Relaxed structures: P63/mmc Be(0001) on F-43m GaAs(111)A

12 cells of Be(0001) on 4 of GaAs(111)A, with [01-10] along [10-1]; the film is strained by +2.0% and +2.0% in the plane and +0.0% along its normal. The learned potential PET-MAD placed the film on the substrate, for up to three pairs of terminations. DFT then relaxed up to 6 Å on each side of the interface, with the rest of the substrate held and the rest of the film rigid, and the same atoms of each slab alone.

The interface (As28Be72Ga28), relaxed in r2SCAN+rVV10:
128
Lattice="7.9899 0 0 3.9949 6.9194 0 0 0 46.08" pbc="T T F"
As 4.051 2.331 6.897
As 7.944 2.33 6.899
As 5.997 5.704 6.894
Ga 0.418 0.232 7.995
Ga 3.59 0.231 7.992
Ga 2.004 2.982 7.992
Ga 5.997 3.459 7.974
As 5.994 3.458 10.428
As 9.989 3.481 10.402
As 8.008 6.909 10.405
As 11.969 6.908 10.405
Ga 1.998 1.155 11.229
Ga 5.993 1.17 11.226
Ga 4.011 4.605 11.226
Ga 7.975 4.605 11.226
As 1.998 1.153 13.684
As 5.992 1.153 13.684
As 3.995 4.613 13.684
As 7.99 4.613 13.684
Ga 3.995 2.307 14.499
Ga 7.99 2.307 14.499
Ga 5.992 5.766 14.499
Ga 9.987 5.766 14.499
As 3.995 2.307 16.945
As 7.99 2.307 16.945
As 5.992 5.766 16.945
As 9.987 5.766 16.945
Ga 0 0 17.761
Ga 3.995 0 17.761
Ga 1.998 3.46 17.761
Ga 5.992 3.46 17.761
As 0 0 20.207
As 3.995 0 20.207
As 1.998 3.46 20.207
As 5.992 3.46 20.207
Ga 1.998 1.153 21.023
Ga 5.992 1.153 21.023
Ga 3.995 4.613 21.023
Ga 7.99 4.613 21.023
As 1.998 1.153 23.469
As 5.992 1.153 23.469
As 3.995 4.613 23.469
As 7.99 4.613 23.469
Ga 7.99 2.35 24.253
Ga 6.029 5.746 24.263
Ga 9.953 5.748 24.265
Ga 3.995 2.309 24.361
Ga 7.979 0.02 26.683
As 8.002 2.481 26.69
As 6.104 5.713 26.708
As 9.859 5.72 26.714
As 4.002 2.328 26.872
Ga 3.986 0.053 27.87
Ga 2.04 3.477 27.877
Ga 5.976 3.462 27.884
As 0.124 0.183 28.99
Be 1.244 2.156 30.242
Be 9.276 4.518 30.245
Be 3.381 1.126 30.3
Be 5.238 2.329 30.292
Be 3.275 3.385 30.271
Be 7.267 3.482 30.267
Be 5.307 4.584 30.258
Be 7.394 5.703 30.277
Be 9.305 6.889 30.259
Be 3.272 5.659 30.384
Be 7.139 1.259 30.494
Be 5.521 6.816 30.496
Be 1.986 1.142 32.14
Be 5.886 1.119 32.137
Be 3.956 2.289 32.133
Be 7.987 2.305 32.129
Be 1.975 3.421 32.111
Be 5.976 3.392 32.114
Be 3.983 4.558 32.108
Be 7.981 4.573 32.125
Be 6.015 5.667 32.143
Be 9.944 5.731 32.1
Be 7.947 6.867 32.12
Be 3.984 6.879 32.18
Be 3.312 1.117 33.921
Be 7.298 1.113 33.933
Be 1.31 2.263 33.913
Be 5.289 2.27 33.925
Be 3.3 3.424 33.921
Be 7.303 3.426 33.916
Be 5.298 4.573 33.914
Be 9.3 4.573 33.919
Be 7.31 5.721 33.924
Be 11.29 5.728 33.929
Be 5.308 6.878 33.934
Be 9.304 6.868 33.91
Be 1.973 1.115 35.722
Be 5.968 1.115 35.722
Be 3.97 2.268 35.722
Be 7.965 2.268 35.722
Be 5.968 3.422 35.722
Be 9.963 3.422 35.722
Be 3.97 4.575 35.722
Be 7.965 4.575 35.722
Be 5.968 5.728 35.722
Be 9.963 5.728 35.722
Be 7.965 6.881 35.722
Be 11.96 6.881 35.722
Be 3.304 1.115 37.506
Be 7.299 1.115 37.506
Be 5.301 2.268 37.506
Be 9.296 2.268 37.506
Be 3.304 3.421 37.506
Be 7.299 3.421 37.506
Be 5.301 4.574 37.506
Be 9.296 4.574 37.506
Be 7.299 5.728 37.506
Be 11.294 5.728 37.506
Be 5.301 6.881 37.506
Be 9.296 6.881 37.506
Be 1.973 1.112 39.326
Be 5.968 1.112 39.326
Be 3.97 2.266 39.326
Be 7.965 2.266 39.326
Be 5.968 3.419 39.326
Be 9.963 3.419 39.326
Be 3.97 4.572 39.326
Be 7.965 4.572 39.326
Be 5.968 5.725 39.326
Be 9.963 5.725 39.326
Be 7.965 6.879 39.326
Be 11.96 6.879 39.326

The strained slab of P63/mmc Be(0001) alone (Be72), relaxed in r2SCAN+rVV10:
72
Lattice="7.9899 0 0 3.9949 6.9194 0 0 0 22.4" pbc="T T F"
Be 3.304 1.125 6.648
Be 7.299 1.125 6.648
Be 5.302 2.278 6.648
Be 9.297 2.278 6.648
Be 3.304 3.431 6.648
Be 7.299 3.431 6.648
Be 5.302 4.585 6.648
Be 9.297 4.585 6.648
Be 7.299 5.738 6.648
Be 11.294 5.738 6.648
Be 5.302 6.891 6.648
Be 9.297 6.891 6.648
Be 1.974 1.125 8.472
Be 5.969 1.125 8.472
Be 3.971 2.279 8.471
Be 7.966 2.279 8.472
Be 5.969 3.432 8.472
Be 9.964 3.432 8.471
Be 3.971 4.585 8.471
Be 7.966 4.585 8.471
Be 5.969 5.738 8.472
Be 9.964 5.738 8.471
Be 7.966 6.892 8.472
Be 11.961 6.891 8.472
Be 3.298 1.141 10.28
Be 7.293 1.141 10.28
Be 5.295 2.294 10.28
Be 9.29 2.294 10.28
Be 3.298 3.447 10.28
Be 7.293 3.447 10.28
Be 5.295 4.601 10.28
Be 9.29 4.601 10.28
Be 7.293 5.754 10.28
Be 11.288 5.754 10.28
Be 5.295 6.907 10.28
Be 9.29 6.907 10.28
Be 1.971 1.133 12.089
Be 5.966 1.133 12.089
Be 3.969 2.286 12.089
Be 7.964 2.286 12.089
Be 5.966 3.44 12.089
Be 9.961 3.44 12.089
Be 3.969 4.593 12.089
Be 7.964 4.593 12.089
Be 5.966 5.746 12.089
Be 9.961 5.746 12.089
Be 7.964 6.899 12.089
Be 11.959 6.899 12.089
Be 3.303 1.133 13.873
Be 7.298 1.133 13.873
Be 5.3 2.286 13.873
Be 9.295 2.286 13.873
Be 3.303 3.439 13.873
Be 7.298 3.439 13.873
Be 5.3 4.593 13.873
Be 9.295 4.593 13.873
Be 7.298 5.746 13.873
Be 11.292 5.746 13.873
Be 5.3 6.899 13.873
Be 9.295 6.899 13.873
Be 1.972 1.131 15.694
Be 5.967 1.131 15.694
Be 3.969 2.284 15.694
Be 7.964 2.284 15.694
Be 5.967 3.437 15.694
Be 9.962 3.437 15.694
Be 3.969 4.59 15.694
Be 7.964 4.59 15.694
Be 5.967 5.744 15.694
Be 9.962 5.744 15.694
Be 7.964 6.897 15.694
Be 11.959 6.897 15.694

The interface (As28Be72Ga28), relaxed in r2SCAN+rVV10:
128
Lattice="7.9899 0 0 3.9949 6.9194 0 0 0 46.08" pbc="T T F"
Ga 7.988 0.003 6.793
As 3.997 2.302 7.658
As 7.989 2.205 8.083
As 5.909 5.815 8.072
As 10.079 5.814 8.078
Ga 3.997 0.145 8.74
Ga 2.13 3.381 8.735
Ga 5.86 3.387 8.739
Ga 4.004 6.919 9.301
As 5.996 3.461 11.268
As 9.984 3.462 11.265
As 7.991 6.913 11.267
As 3.994 6.918 11.603
Ga 1.998 1.153 12.157
Ga 5.992 1.153 12.157
Ga 3.995 4.613 12.157
Ga 7.99 4.613 12.157
As 1.998 1.153 14.603
As 5.992 1.153 14.603
As 3.995 4.613 14.603
As 7.99 4.613 14.603
Ga 3.995 2.307 15.418
Ga 7.99 2.307 15.418
Ga 5.992 5.766 15.418
Ga 9.987 5.766 15.418
As 3.995 2.307 17.865
As 7.99 2.307 17.865
As 5.992 5.766 17.865
As 9.987 5.766 17.865
Ga 0 0 18.68
Ga 3.995 0 18.68
Ga 1.998 3.46 18.68
Ga 5.992 3.46 18.68
As 0 0 21.127
As 3.995 0 21.127
As 1.998 3.46 21.127
As 5.992 3.46 21.127
Ga 1.998 1.153 21.942
Ga 5.992 1.153 21.942
Ga 3.995 4.613 21.942
Ga 7.99 4.613 21.942
As 1.966 1.148 24.369
As 5.995 1.137 24.371
As 4.003 4.621 24.373
As 7.989 4.616 24.466
Ga 3.983 2.297 25.081
Ga 7.969 2.278 25.249
Ga 10.024 5.773 25.247
Ga 5.967 5.789 25.252
As 3.98 2.295 27.475
As 7.939 2.057 27.757
As 5.786 5.894 27.769
As 10.224 5.862 27.766
Ga 6.021 3.492 28.244
Ga 9.91 3.468 28.231
Ga 8.006 6.844 28.236
Be 7.334 1.132 30.132
Be 3.319 5.711 30.135
Be 5.351 6.868 30.129
Be 1.371 2.253 30.316
Be 5.311 4.543 30.332
Be 9.315 6.913 30.311
Be 3.371 1.087 30.375
Be 5.338 2.302 30.379
Be 3.292 3.405 30.367
Be 7.283 3.486 30.387
Be 9.295 4.501 30.392
Be 7.404 5.725 30.378
Be 7.993 2.281 32.049
Be 9.988 5.714 32.045
Be 4.006 6.87 32.007
Be 2.016 1.095 32.097
Be 6 1.127 32.095
Be 4.006 2.263 32.109
Be 3.984 4.561 32.097
Be 6.017 5.716 32.054
Be 2.003 3.405 32.184
Be 5.996 3.413 32.184
Be 7.992 4.565 32.173
Be 8.007 6.873 32.182
Be 3.332 1.123 33.922
Be 7.328 1.118 33.873
Be 1.33 2.259 33.909
Be 5.323 2.26 33.92
Be 3.339 3.419 33.926
Be 7.332 3.417 33.925
Be 5.324 4.581 33.909
Be 9.327 4.579 33.922
Be 3.327 5.726 33.87
Be 7.319 5.728 33.922
Be 5.332 6.878 33.876
Be 9.333 6.886 33.911
Be 2.003 1.11 35.712
Be 5.998 1.11 35.712
Be 4.001 2.263 35.712
Be 7.996 2.263 35.712
Be 2.003 3.416 35.712
Be 5.998 3.416 35.712
Be 4.001 4.569 35.712
Be 7.996 4.569 35.712
Be 5.998 5.723 35.712
Be 9.993 5.723 35.712
Be 4.001 6.876 35.712
Be 7.996 6.876 35.712
Be 3.334 1.11 37.496
Be 7.329 1.11 37.496
Be 1.337 2.263 37.496
Be 5.332 2.263 37.496
Be 3.334 3.416 37.496
Be 7.329 3.416 37.496
Be 5.332 4.569 37.496
Be 9.327 4.569 37.496
Be 3.334 5.723 37.496
Be 7.329 5.723 37.496
Be 5.332 6.876 37.496
Be 9.327 6.876 37.496
Be 2.003 1.107 39.317
Be 5.998 1.107 39.317
Be 4.001 2.26 39.317
Be 7.996 2.26 39.317
Be 2.003 3.414 39.317
Be 5.998 3.414 39.317
Be 4.001 4.567 39.317
Be 7.996 4.567 39.317
Be 5.998 5.72 39.317
Be 9.993 5.72 39.317
Be 4.001 6.873 39.317
Be 7.996 6.873 39.317
